Relaxed structures from a DFT study of interstitial Ni at the C core of the basal 30° Shockley partial in SiC (P63mc)

They can include metastable forms and reference structures, such as a clean host or a free molecule. Learned potentials proposed many of the starting structures, and made any amorphous part.

The defect in the dipole's cell (C448NiSi448, charge +1, net moment 1 μB), relaxed in r2SCAN:
897
Lattice="19.1785 -20.1684 -0.681 18.2296 20.1684 0.7312 0 0 12.3107" pbc="T T T"
Si 20.82 -2.199 0.13
C 15.394 -0.327 0.079
C 17.267 -17.957 0.192
Si 20.829 -17.331 0.197
C 20.885 -15.442 0.25
C 20.897 -5.353 0.24
Si 19.107 -4.729 0.227
C 19.053 -2.833 0.155
C 24.432 -2.799 0.183
Si 15.496 -2.22 0.19
Si 26.208 -2.136 0.195
C 15.55 -15.434 0.285
Si 19.109 -14.808 0.26
C 19.139 -12.913 0.29
C 24.501 -12.928 0.314
Si 15.583 -12.288 0.324
Si 20.923 -12.288 0.291
C 15.592 -10.403 0.324
C 20.931 -10.398 0.302
Si 17.368 -9.773 0.301
Si 22.712 -9.761 0.322
C 17.362 -7.879 0.283
C 22.705 -7.86 0.316
Si 15.583 -7.263 0.297
Si 20.918 -7.244 0.282
C 15.563 -5.375 0.27
Si 13.784 -4.761 0.312
Si 24.473 -4.695 0.276
C 13.743 -2.861 0.274
Si 10.254 -2.329 0.347
C 13.804 -12.903 0.364
C 10.256 -10.39 0.427
C 26.286 -10.401 0.382
Si 12.036 -9.775 0.375
Si 28.069 -9.764 0.449
C 12.032 -7.891 0.356
Si 10.252 -7.287 0.419
Si 26.284 -7.209 0.39
C 10.249 -5.41 0.424
C 26.28 -5.299 0.357
C 28.066 -7.854 0.475
Si 8.477 -4.787 0.5
Si 29.894 -4.697 0.542
C 8.486 -2.9 0.543
C 31.672 -5.35 0.596
C 29.939 -2.801 0.602
Si 8.583 0.207 0.616
C 3.215 -2.845 0.669
Si 4.991 -2.225 0.655
Si 31.752 -2.191 0.689
C 5.067 -0.329 0.754
C 31.878 -0.296 0.837
Si 3.315 0.312 0.78
Si 35.417 0.321 0.838
Si 30.141 0.345 0.909
C 3.422 2.202 0.877
C 8.862 2.112 0.983
C 30.201 2.243 1.025
Si 7.032 2.785 0.951
Si 33.736 2.846 0.961
C 7.093 4.679 0.997
Si 5.297 5.339 0.965
Si 7.107 7.867 1.039
Si 28.479 2.972 1.141
Si 10.697 5.31 1.115
Si 32.015 5.375 1.069
C 10.688 7.216 1.121
C 12.497 4.696 1.246
C 28.489 4.828 1.162
Si 26.709 5.421 1.239
C 26.707 7.299 1.231
Si 12.473 7.858 1.202
Si 28.487 7.904 1.172
C 12.464 9.755 1.213
Si 24.925 10.399 1.228
C 24.927 12.282 1.224
Si 12.471 12.925 1.246
C 24.998 2.253 1.314
Si 12.553 2.817 1.326
C 23.182 4.754 1.32
Si 16.08 5.353 1.321
Si 21.405 5.374 1.339
C 16.051 7.247 1.279
C 21.383 7.265 1.307
Si 17.829 7.878 1.301
Si 23.154 7.897 1.283
C 17.817 9.766 1.29
C 23.148 9.777 1.265
Si 14.248 10.392 1.259
Si 19.596 10.4 1.291
C 14.252 12.292 1.281
C 19.602 12.293 1.3
Si 17.826 12.916 1.308
Si 23.156 12.907 1.271
C 17.851 14.805 1.34
C 23.171 14.791 1.303
Si 16.079 15.439 1.339
Si 21.405 15.429 1.339
Si 25.074 0.353 1.435
C 14.346 2.197 1.414
C 19.706 2.216 1.424
Si 17.921 2.839 1.422
Si 23.224 2.866 1.369
C 17.865 4.727 1.353
C 16.13 17.334 1.4
Si 17.918 17.964 1.419
C 23.342 -0.297 1.523
Si 19.81 0.321 1.531
Ni 10.61 0.907 1.505
C 17.999 19.859 1.497
C 18.059 -0.321 1.569
Si 14.46 0.311 1.594
C 19.928 -17.959 1.722
Si 18.162 -17.328 1.74
C 16.394 -2.846 1.728
C 21.73 -2.822 1.692
Si 18.153 -2.211 1.682
Si 23.502 -2.181 1.687
C 12.655 -0.346 1.679
C 18.213 -15.439 1.794
Si 16.444 -14.805 1.824
Si 21.787 -14.813 1.798
C 21.817 -12.915 1.828
Si 18.25 -12.289 1.834
C 18.259 -10.401 1.839
Si 20.037 -9.767 1.837
C 14.694 -7.88 1.846
C 20.03 -7.871 1.823
Si 18.248 -7.253 1.815
C 18.226 -5.364 1.778
C 23.581 -5.334 1.817
Si 16.443 -4.741 1.79
Si 21.783 -4.717 1.773
C 27.206 -2.72 1.814
Si 12.825 -2.244 1.808
C 16.47 -12.912 1.854
Si 12.923 -12.275 1.913
Si 23.603 -12.291 1.85
C 12.927 -10.397 1.906
C 23.609 -10.396 1.867
Si 14.702 -9.773 1.866
Si 25.391 -9.757 1.912
C 25.387 -7.847 1.918
Si 12.913 -7.269 1.883
Si 23.597 -7.229 1.859
C 12.893 -5.379 1.867
Si 11.113 -4.764 1.95
Si 27.19 -4.653 1.902
Si 9.363 -9.775 1.975
C 9.361 -7.897 1.963
Si 7.587 -7.278 2.024
Si 28.964 -7.221 2.032
C 7.596 -5.399 2.049
C 28.974 -5.317 2.05
C 11.065 -2.83 1.962
Si 5.832 -4.754 2.109
Si 7.65 -2.269 2.129
Si 29.051 -2.158 2.143
Si 32.579 -4.721 2.159
C 5.868 -2.86 2.169
C 32.63 -2.825 2.227
Si 2.342 -2.209 2.219
C 7.785 -0.374 2.222
Si 34.429 -2.2 2.267
C 2.415 -0.314 2.298
Si 0.661 0.319 2.318
Si 5.994 0.285 2.295
Si 27.635 0.551 2.346
C 34.519 -0.305 2.366
Si 32.76 0.33 2.402
Si 4.332 2.823 2.434
C 29.273 -0.292 2.454
C 6.118 2.173 2.455
C 32.843 2.22 2.496
C 4.391 4.714 2.489
Si 31.09 2.862 2.566
C 9.784 4.678 2.628
C 31.124 4.751 2.614
Si 7.986 5.326 2.562
C 8.003 7.229 2.584
C 27.619 2.37 2.704
Si 9.746 2.804 2.677
Si 29.369 5.419 2.693
C 29.375 7.297 2.703
Si 9.79 7.856 2.651
C 9.786 9.757 2.678
Si 11.568 10.396 2.743
Si 25.852 2.919 2.823
C 25.827 4.792 2.796
Si 13.398 5.335 2.794
Si 24.054 5.398 2.843
C 13.374 7.232 2.756
C 18.72 7.256 2.846
C 24.042 7.283 2.819
Si 15.155 7.869 2.807
Si 20.494 7.885 2.843
Si 25.817 7.904 2.776
C 15.143 9.76 2.804
C 20.485 9.771 2.828
C 25.814 9.779 2.759
Si 16.925 10.396 2.827
Si 22.261 10.402 2.809
C 11.568 12.301 2.77
C 16.93 12.292 2.842
C 22.266 12.291 2.812
Si 15.151 12.917 2.829
Si 20.493 12.914 2.84
C 11.592 2.152 2.875
C 22.356 2.231 2.927
Si 15.246 2.829 2.946
Si 20.579 2.849 2.948
C 15.191 4.715 2.862
C 20.527 4.737 2.89
Si 18.747 5.363 2.885
C 15.176 14.808 2.862
C 20.514 14.801 2.872
Si 18.746 15.436 2.889
C 18.792 17.33 2.947
C 26.054 -0.246 2.988
Si 22.448 0.336 3.043
C 17.037 2.206 2.97
C 15.399 -0.334 3.123
C 20.7 -0.311 3.088
Si 17.153 0.311 3.083
C 19.051 -2.834 3.235
Si 20.817 -2.199 3.21
C 17.267 -17.956 3.27
Si 20.829 -17.331 3.273
C 20.885 -15.441 3.327
Si 19.109 -14.808 3.337
C 15.563 -5.376 3.344
C 20.896 -5.353 3.319
Si 19.106 -4.73 3.305
C 13.742 -2.867 3.332
C 24.448 -2.787 3.259
Si 15.494 -2.226 3.254
Si 26.236 -2.117 3.278
C 15.551 -15.434 3.362
C 13.805 -12.903 3.441
C 19.139 -12.913 3.368
C 24.496 -12.921 3.392
Si 15.584 -12.288 3.4
Si 20.923 -12.288 3.368
Si 26.284 -12.301 3.438
C 15.592 -10.403 3.399
C 20.931 -10.398 3.379
Si 17.368 -9.773 3.378
Si 22.712 -9.762 3.4
C 12.032 -7.892 3.433
C 17.362 -7.879 3.359
C 22.705 -7.862 3.394
Si 15.583 -7.263 3.375
Si 20.918 -7.244 3.36
C 26.282 -5.299 3.433
Si 13.784 -4.763 3.384
Si 24.479 -4.689 3.353
Si 11.778 0.21 3.369
C 10.255 -10.388 3.505
C 26.286 -10.401 3.461
Si 12.036 -9.776 3.451
Si 28.069 -9.764 3.527
Si 10.251 -7.29 3.487
Si 26.284 -7.209 3.467
C 10.246 -5.415 3.496
C 28.066 -7.854 3.552
Si 8.473 -4.794 3.59
Si 29.892 -4.698 3.625
Si 10.222 -2.32 3.614
C 31.671 -5.35 3.674
C 8.47 -2.916 3.654
C 3.215 -2.845 3.741
C 29.934 -2.803 3.693
Si 4.99 -2.224 3.727
Si 31.746 -2.186 3.774
C 5.068 -0.328 3.807
Si 3.316 0.312 3.842
C 31.858 -0.293 3.933
Si 8.586 0.266 3.855
Si 35.419 0.322 3.917
Si 30.101 0.353 4.005
C 3.422 2.203 3.952
Si 7.016 2.81 4.036
Si 33.737 2.846 4.038
Si 5.291 5.348 4.045
C 8.795 2.15 4.103
C 30.204 2.241 4.109
C 7.076 4.7 4.077
Si 32.016 5.375 4.146
C 10.204 -0.51 4.221
Si 28.473 2.928 4.228
C 28.485 4.804 4.244
Si 10.701 5.311 4.204
C 10.69 7.217 4.2
Si 28.486 7.907 4.25
C 12.498 4.677 4.317
Si 26.711 5.416 4.317
C 26.708 7.296 4.308
Si 12.473 7.859 4.28
C 12.464 9.755 4.291
C 23.149 9.777 4.343
Si 14.248 10.392 4.337
Si 24.925 10.4 4.305
C 24.928 12.283 4.301
Si 12.471 12.925 4.324
Si 23.156 12.908 4.347
C 24.998 2.262 4.388
Si 12.542 2.786 4.429
Si 23.225 2.867 4.444
C 17.864 4.725 4.431
C 23.182 4.755 4.397
Si 16.079 5.351 4.4
Si 21.406 5.374 4.416
C 16.051 7.246 4.357
C 21.383 7.266 4.384
Si 17.829 7.878 4.379
Si 23.154 7.897 4.36
C 17.817 9.766 4.368
Si 19.596 10.399 4.369
C 14.252 12.292 4.358
C 19.602 12.292 4.378
Si 17.826 12.915 4.386
C 17.851 14.805 4.418
C 23.171 14.792 4.377
Si 16.079 15.439 4.416
Si 21.406 15.43 4.415
Si 25.114 0.371 4.495
C 14.355 2.186 4.486
C 19.704 2.215 4.502
Si 17.919 2.837 4.5
C 16.13 17.334 4.478
Si 17.919 17.964 4.497
C 18.042 -0.321 4.648
C 23.364 -0.288 4.583
Si 19.8 0.32 4.609
C 18 19.859 4.577
Si 14.546 0.293 4.66
C 19.93 -17.96 4.8
Si 18.163 -17.329 4.818
Si 21.785 -4.716 4.849
C 16.384 -2.843 4.806
C 21.735 -2.82 4.766
Si 18.147 -2.211 4.76
Si 23.507 -2.173 4.759
C 12.858 -0.383 4.77
C 18.213 -15.439 4.871
Si 16.443 -14.805 4.902
Si 21.783 -14.809 4.877
C 16.469 -12.912 4.932
C 21.815 -12.912 4.906
Si 18.249 -12.29 4.912
Si 23.602 -12.291 4.929
C 18.258 -10.401 4.916
C 23.608 -10.395 4.946
Si 14.707 -9.779 4.944
Si 20.037 -9.768 4.915
C 14.705 -7.894 4.923
C 20.029 -7.871 4.901
Si 18.246 -7.254 4.893
Si 23.597 -7.229 4.935
C 12.927 -5.42 4.944
C 18.223 -5.364 4.856
C 23.583 -5.334 4.891
Si 16.439 -4.74 4.868
C 27.197 -2.73 4.895
Si 12.877 -2.281 4.888
Si 12.923 -12.275 4.99
C 12.928 -10.396 4.983
Si 25.391 -9.756 4.991
C 9.363 -7.89 5.042
C 25.387 -7.846 4.996
Si 12.93 -7.29 4.96
Si 11.153 -4.843 5.023
Si 27.188 -4.656 4.98
C 11.166 -3.011 5.031
Si 9.364 -9.772 5.053
Si 7.586 -7.28 5.103
Si 28.964 -7.223 5.11
C 7.588 -5.405 5.129
C 28.972 -5.321 5.128
Si 5.825 -4.757 5.187
Si 32.581 -4.722 5.236
C 5.84 -2.869 5.249
Si 7.596 -2.251 5.208
Si 29.021 -2.147 5.222
C 32.635 -2.827 5.303
Si 2.349 -2.209 5.298
Si 34.431 -2.2 5.343
C 7.609 -0.353 5.309
C 2.431 -0.313 5.377
C 34.525 -0.306 5.441
Si 0.668 0.318 5.397
Si 5.92 0.304 5.379
C 29.161 -0.262 5.515
Si 32.771 0.331 5.471
C 6.092 2.19 5.534
Si 4.323 2.834 5.515
C 32.847 2.221 5.573
Si 31.095 2.864 5.64
C 4.384 4.722 5.567
Si 7.997 5.316 5.638
Si 9.794 2.747 5.699
C 9.795 4.656 5.702
C 31.125 4.752 5.691
C 8.006 7.225 5.662
Si 9.79 7.855 5.73
C 27.59 2.373 5.777
Si 29.37 5.421 5.763
C 13.372 7.226 5.832
C 29.376 7.298 5.777
C 9.786 9.757 5.755
C 25.815 9.78 5.836
Si 11.568 10.396 5.821
C 11.568 12.301 5.848
C 10.239 -0.524 5.931
C 11.634 2.146 5.947
Si 25.837 2.929 5.898
C 15.19 4.711 5.94
C 25.821 4.799 5.876
Si 13.396 5.325 5.872
Si 24.051 5.401 5.92
C 18.721 7.256 5.924
C 24.041 7.285 5.897
Si 15.154 7.867 5.884
Si 20.494 7.885 5.921
Si 25.817 7.904 5.853
C 15.142 9.758 5.881
C 20.485 9.771 5.906
Si 16.925 10.395 5.905
Si 22.261 10.403 5.887
C 16.93 12.291 5.919
C 22.267 12.292 5.89
Si 15.152 12.916 5.907
Si 20.494 12.915 5.917
C 15.177 14.807 5.939
C 20.516 14.802 5.95
C 25.947 -0.284 6.044
C 22.361 2.23 6.004
Si 15.241 2.824 6.024
Si 20.581 2.848 6.025
C 20.529 4.736 5.967
Si 18.749 5.362 5.962
Si 18.747 15.436 5.967
C 18.795 17.331 6.025
Si 22.46 0.336 6.11
Si 27.589 0.555 6.14
C 17.036 2.205 6.05
C 15.402 -0.333 6.235
C 20.709 -0.311 6.16
Si 11.866 0.256 6.215
Si 17.153 0.31 6.18
C 17.267 -17.956 6.348
C 19.054 -2.834 6.309
C 24.431 -2.799 6.338
Si 15.498 -2.224 6.345
Si 20.82 -2.199 6.284
Si 20.828 -17.331 6.353
C 15.55 -15.434 6.441
C 20.884 -15.441 6.405
Si 19.109 -14.808 6.416
C 19.139 -12.913 6.446
Si 20.922 -12.288 6.447
C 17.362 -7.88 6.438
Si 20.918 -7.244 6.437
C 15.564 -5.378 6.425
C 20.897 -5.353 6.395
Si 19.108 -4.73 6.381
Si 24.473 -4.695 6.431
C 13.748 -2.87 6.432
Si 26.208 -2.136 6.35
C 13.804 -12.903 6.519
C 24.5 -12.925 6.469
Si 15.583 -12.289 6.48
C 15.592 -10.404 6.48
C 20.931 -10.397 6.457
C 26.286 -10.402 6.538
Si 12.035 -9.777 6.531
Si 17.369 -9.773 6.457
Si 22.712 -9.761 6.478
C 12.032 -7.893 6.511
C 22.706 -7.86 6.471
Si 15.584 -7.265 6.453
Si 26.284 -7.209 6.546
C 26.28 -5.298 6.512
Si 13.785 -4.765 6.467
Si 10.247 -2.326 6.508
C 10.256 -10.39 6.583
Si 28.069 -9.764 6.605
C 28.065 -7.854 6.631
Si 10.252 -7.288 6.575
C 10.248 -5.414 6.581
Si 8.476 -4.788 6.655
Si 29.894 -4.697 6.698
C 8.484 -2.907 6.698
C 31.672 -5.35 6.751
C 3.217 -2.844 6.825
C 29.938 -2.801 6.758
Si 4.993 -2.222 6.812
Si 31.752 -2.191 6.845
Si 8.661 0.246 6.763
C 5.069 -0.327 6.913
Si 3.318 0.313 6.938
C 31.878 -0.296 6.992
Si 35.417 0.322 6.994
C 3.42 2.203 7.033
Si 30.141 0.345 7.065
Si 7.043 2.791 7.098
Si 33.736 2.846 7.117
Si 5.298 5.341 7.121
C 8.844 2.115 7.151
C 30.201 2.243 7.18
C 7.087 4.686 7.152
Si 32.015 5.375 7.224
Si 7.108 7.864 7.195
Si 28.479 2.972 7.296
C 28.489 4.828 7.318
Si 10.698 5.303 7.276
C 10.689 7.214 7.277
Si 28.487 7.904 7.327
C 12.498 4.684 7.404
Si 26.709 5.421 7.395
C 16.052 7.246 7.434
C 26.707 7.298 7.386
Si 12.472 7.857 7.356
Si 23.154 7.897 7.438
C 12.464 9.754 7.367
C 17.817 9.766 7.446
C 23.148 9.777 7.421
Si 14.248 10.392 7.414
Si 19.596 10.4 7.446
Si 24.925 10.399 7.383
C 14.252 12.291 7.436
C 24.927 12.281 7.38
Si 12.471 12.925 7.402
Si 23.156 12.908 7.427
C 24.998 2.253 7.469
Si 12.531 2.789 7.496
Si 23.224 2.866 7.524
C 17.867 4.727 7.508
C 23.182 4.754 7.475
Si 16.081 5.352 7.476
Si 21.405 5.374 7.494
C 21.383 7.265 7.462
Si 17.829 7.878 7.456
C 19.602 12.293 7.455
Si 17.826 12.916 7.463
C 17.85 14.805 7.495
C 23.172 14.792 7.459
Si 16.079 15.439 7.494
Si 21.407 15.43 7.494
Si 25.074 0.353 7.59
C 14.344 2.188 7.568
C 19.708 2.216 7.578
Si 17.924 2.839 7.575
C 16.13 17.334 7.556
Si 17.918 17.964 7.574
C 18.067 -0.323 7.721
C 23.342 -0.297 7.678
Si 14.465 0.297 7.745
Si 19.814 0.321 7.684
C 17.999 19.859 7.654
C 21.73 -2.822 7.847
Si 18.157 -2.212 7.836
Si 23.502 -2.181 7.842
C 12.675 -0.358 7.839
C 19.928 -17.959 7.878
Si 18.163 -17.328 7.896
C 18.213 -15.439 7.949
C 18.228 -5.366 7.933
Si 16.446 -4.744 7.945
Si 21.783 -4.718 7.928
C 16.4 -2.85 7.881
Si 16.444 -14.805 7.979
Si 21.788 -14.813 7.953
C 16.47 -12.913 8.01
C 21.817 -12.915 7.983
Si 18.25 -12.29 7.989
Si 23.603 -12.291 8.005
C 18.259 -10.402 7.994
C 23.608 -10.395 8.023
Si 14.702 -9.774 8.021
Si 20.038 -9.768 7.993
C 14.695 -7.882 8.001
C 20.031 -7.872 7.978
Si 12.913 -7.272 8.038
Si 18.249 -7.255 7.97
Si 23.597 -7.229 8.015
C 12.894 -5.385 8.021
C 23.581 -5.334 7.973
C 27.206 -2.72 7.97
Si 12.835 -2.244 7.96
Si 12.923 -12.276 8.069
C 12.927 -10.397 8.061
Si 9.363 -9.776 8.13
Si 25.392 -9.757 8.068
C 9.361 -7.898 8.119
C 25.387 -7.847 8.074
Si 11.115 -4.765 8.103
Si 27.19 -4.653 8.057
C 11.072 -2.834 8.116
Si 7.587 -7.278 8.179
Si 28.964 -7.221 8.187
C 7.596 -5.4 8.205
C 28.974 -5.317 8.205
Si 5.835 -4.752 8.264
Si 32.579 -4.721 8.314
C 5.874 -2.856 8.325
Si 7.661 -2.261 8.279
Si 29.051 -2.158 8.298
C 32.63 -2.824 8.383
Si 2.343 -2.209 8.374
Si 34.429 -2.2 8.422
C 7.823 -0.366 8.364
Si 6.018 0.288 8.44
C 2.416 -0.314 8.454
C 34.518 -0.305 8.522
Si 0.662 0.319 8.474
Si 27.635 0.551 8.502
C 29.273 -0.293 8.609
Si 32.759 0.33 8.557
C 6.122 2.176 8.605
Si 4.337 2.822 8.588
C 4.392 4.714 8.644
C 32.843 2.22 8.651
Si 31.09 2.862 8.721
Si 7.997 5.314 8.714
C 8.007 7.223 8.739
Si 9.779 2.733 8.768
C 9.791 4.647 8.778
C 31.124 4.751 8.769
Si 29.369 5.419 8.849
Si 9.79 7.855 8.806
C 9.786 9.757 8.833
C 27.619 2.37 8.859
Si 13.4 5.337 8.943
C 13.376 7.234 8.909
C 29.375 7.297 8.858
Si 25.817 7.903 8.932
C 25.814 9.778 8.914
Si 11.568 10.395 8.898
C 11.568 12.301 8.925
C 11.611 2.137 9.034
Si 25.851 2.919 8.978
C 15.193 4.715 9.014
C 20.527 4.737 9.045
C 25.827 4.792 8.952
Si 18.748 5.362 9.04
Si 24.054 5.398 8.998
C 18.72 7.256 9.002
C 24.042 7.283 8.975
Si 15.156 7.87 8.961
Si 20.494 7.885 8.999
C 15.143 9.76 8.959
C 20.485 9.771 8.984
Si 16.925 10.396 8.982
Si 22.261 10.402 8.964
C 16.93 12.292 8.997
C 22.266 12.291 8.967
Si 15.151 12.917 8.985
Si 20.493 12.915 8.995
C 15.176 14.808 9.017
C 20.514 14.802 9.027
Si 18.746 15.436 9.044
C 26.054 -0.246 9.143
C 17.043 2.206 9.123
C 22.357 2.231 9.083
Si 15.25 2.827 9.093
Si 20.579 2.849 9.103
C 18.792 17.33 9.103
C 20.701 -0.311 9.244
Si 17.165 0.31 9.233
Si 22.448 0.336 9.199
C 15.423 -0.339 9.269
C 17.267 -17.956 9.425
Si 20.831 -17.332 9.429
C 19.052 -2.834 9.391
C 24.448 -2.786 9.414
Si 15.503 -2.229 9.406
Si 20.817 -2.199 9.365
Si 26.236 -2.116 9.434
Si 11.802 0.258 9.415
C 15.551 -15.434 9.518
C 20.886 -15.442 9.483
Si 19.11 -14.809 9.493
C 19.14 -12.913 9.523
C 24.498 -12.923 9.547
Si 20.923 -12.289 9.524
C 20.931 -10.398 9.535
Si 17.369 -9.773 9.534
C 17.363 -7.881 9.514
C 22.705 -7.862 9.549
Si 15.585 -7.266 9.53
Si 20.918 -7.244 9.516
C 15.567 -5.38 9.499
C 20.896 -5.353 9.474
Si 13.789 -4.77 9.534
Si 19.107 -4.73 9.461
Si 24.479 -4.689 9.509
C 13.754 -2.881 9.478
C 13.805 -12.903 9.597
Si 15.584 -12.289 9.556
C 15.592 -10.404 9.555
C 26.287 -10.402 9.616
Si 12.036 -9.776 9.607
Si 22.712 -9.762 9.556
C 12.032 -7.893 9.589
Si 10.252 -7.29 9.642
Si 26.284 -7.209 9.622
C 26.282 -5.298 9.588
C 10.255 -10.388 9.661
Si 28.069 -9.765 9.681
C 28.066 -7.854 9.708
C 10.248 -5.417 9.65
Si 8.476 -4.793 9.742
C 31.671 -5.35 9.829
Si 29.892 -4.699 9.78
C 8.478 -2.915 9.806
C 29.934 -2.803 9.848
Si 10.232 -2.316 9.759
C 3.217 -2.844 9.896
Si 4.994 -2.224 9.879
Si 31.746 -2.186 9.929
C 5.079 -0.327 9.954
Si 3.322 0.312 9.994
Si 8.594 0.267 10
C 31.858 -0.293 10.088
Si 35.419 0.322 10.072
C 3.426 2.202 10.108
Si 30.1 0.353 10.16
C 8.81 2.142 10.236
Si 7.029 2.808 10.179
Si 33.737 2.846 10.194
C 7.08 4.696 10.231
Si 5.295 5.346 10.198
C 10.229 -0.488 10.311
C 30.203 2.241 10.264
Si 10.701 5.306 10.344
Si 32.016 5.375 10.302
Si 7.108 7.864 10.272
Si 28.473 2.928 10.383
C 28.485 4.804 10.399
C 10.69 7.215 10.353
Si 12.473 7.858 10.433
Si 28.486 7.906 10.405
C 12.464 9.755 10.446
C 24.998 2.262 10.543
Si 12.555 2.811 10.546
C 12.506 4.696 10.472
Si 26.711 5.416 10.473
C 16.051 7.247 10.512
C 21.383 7.266 10.54
C 26.708 7.296 10.464
Si 17.829 7.878 10.534
Si 23.153 7.897 10.515
C 17.817 9.766 10.523
C 23.149 9.777 10.498
Si 14.248 10.392 10.492
Si 19.596 10.399 10.524
Si 24.925 10.4 10.46
C 14.252 12.292 10.513
C 19.602 12.293 10.533
C 24.928 12.283 10.457
Si 12.471 12.925 10.479
Si 17.826 12.916 10.541
Si 23.156 12.908 10.502
C 23.172 14.792 10.531
C 14.366 2.19 10.636
Si 23.225 2.867 10.599
C 17.865 4.726 10.587
C 23.181 4.755 10.552
Si 16.08 5.352 10.553
Si 21.405 5.374 10.572
C 17.851 14.805 10.573
Si 16.079 15.439 10.572
Si 21.406 15.43 10.569
C 16.13 17.334 10.633
C 23.363 -0.288 10.739
Si 25.114 0.371 10.651
C 19.705 2.216 10.658
Si 17.921 2.837 10.654
Si 17.918 17.964 10.652
C 18 19.859 10.732
C 12.894 -0.399 10.83
C 18.044 -0.32 10.806
Si 14.572 0.298 10.791
Si 19.802 0.32 10.766
C 21.734 -2.819 10.922
Si 18.148 -2.21 10.916
Si 23.507 -2.173 10.914
C 19.931 -17.96 10.955
Si 18.163 -17.329 10.973
C 18.214 -15.439 11.027
Si 21.785 -14.81 11.032
Si 18.246 -7.254 11.048
C 18.223 -5.364 11.011
C 23.582 -5.334 11.047
Si 16.439 -4.74 11.024
Si 21.785 -4.716 11.005
C 16.385 -2.843 10.963
Si 12.889 -2.291 11.02
Si 16.443 -14.805 11.057
C 16.469 -12.912 11.087
C 21.816 -12.914 11.062
Si 12.923 -12.275 11.146
Si 18.25 -12.29 11.067
Si 23.603 -12.292 11.084
C 12.928 -10.396 11.139
C 18.258 -10.402 11.072
C 23.609 -10.396 11.102
Si 14.707 -9.778 11.099
Si 20.037 -9.768 11.07
Si 25.392 -9.757 11.145
C 14.705 -7.894 11.079
C 20.029 -7.872 11.056
Si 12.93 -7.289 11.116
Si 23.597 -7.229 11.091
C 12.929 -5.418 11.099
Si 27.188 -4.656 11.136
C 27.197 -2.73 11.051
Si 9.364 -9.771 11.209
C 9.364 -7.889 11.197
C 25.387 -7.846 11.151
Si 11.154 -4.842 11.175
C 11.171 -3.007 11.179
Si 7.586 -7.279 11.258
Si 28.964 -7.223 11.265
C 7.589 -5.402 11.284
C 28.972 -5.321 11.284
Si 5.824 -4.76 11.342
Si 32.581 -4.722 11.391
C 5.84 -2.871 11.403
Si 7.597 -2.266 11.356
Si 29.021 -2.147 11.377
C 7.611 -0.368 11.448
C 32.635 -2.828 11.458
Si 2.349 -2.21 11.451
Si 34.431 -2.2 11.499
C 2.433 -0.313 11.529
Si 5.917 0.3 11.528
C 34.525 -0.306 11.596
Si 0.669 0.318 11.551
Si 32.771 0.331 11.626
C 29.161 -0.262 11.67
C 6.104 2.185 11.687
C 32.847 2.221 11.728
Si 4.327 2.833 11.669
C 4.387 4.72 11.722
Si 9.796 2.757 11.808
Si 31.094 2.864 11.795
C 31.125 4.752 11.846
Si 7.997 5.315 11.789
C 8.006 7.223 11.818
C 27.59 2.373 11.932
C 9.797 4.657 11.853
Si 29.37 5.421 11.918
C 29.376 7.298 11.932
Si 9.79 7.855 11.882
C 9.786 9.757 11.91
C 25.821 4.799 12.031
Si 13.398 5.337 12.022
C 13.374 7.233 11.989
Si 15.155 7.87 12.039
Si 25.817 7.904 12.008
C 15.143 9.76 12.037
C 25.815 9.78 11.991
Si 11.568 10.395 11.976
Si 22.261 10.403 12.042
C 11.568 12.301 12.003
C 22.267 12.292 12.045
C 10.281 -0.523 12.069
C 11.663 2.157 12.071
Si 25.837 2.93 12.053
C 15.19 4.715 12.095
C 20.528 4.736 12.122
Si 18.748 5.362 12.118
Si 24.051 5.401 12.076
C 18.721 7.256 12.079
C 24.041 7.285 12.052
Si 20.494 7.885 12.077
C 20.485 9.771 12.061
Si 16.925 10.396 12.06
C 16.93 12.291 12.075
Si 15.152 12.916 12.062
Si 20.494 12.915 12.072
C 15.177 14.807 12.095
C 20.516 14.803 12.104
Si 18.747 15.436 12.122
C 25.947 -0.284 12.2
Si 11.971 0.23 12.239
C 17.037 2.207 12.206
C 22.36 2.231 12.16
Si 15.245 2.829 12.173
Si 20.581 2.848 12.181
C 18.795 17.331 12.18
C 20.708 -0.311 12.317
Si 17.152 0.313 12.336
Si 22.459 0.336 12.266
Si 27.589 0.555 12.295
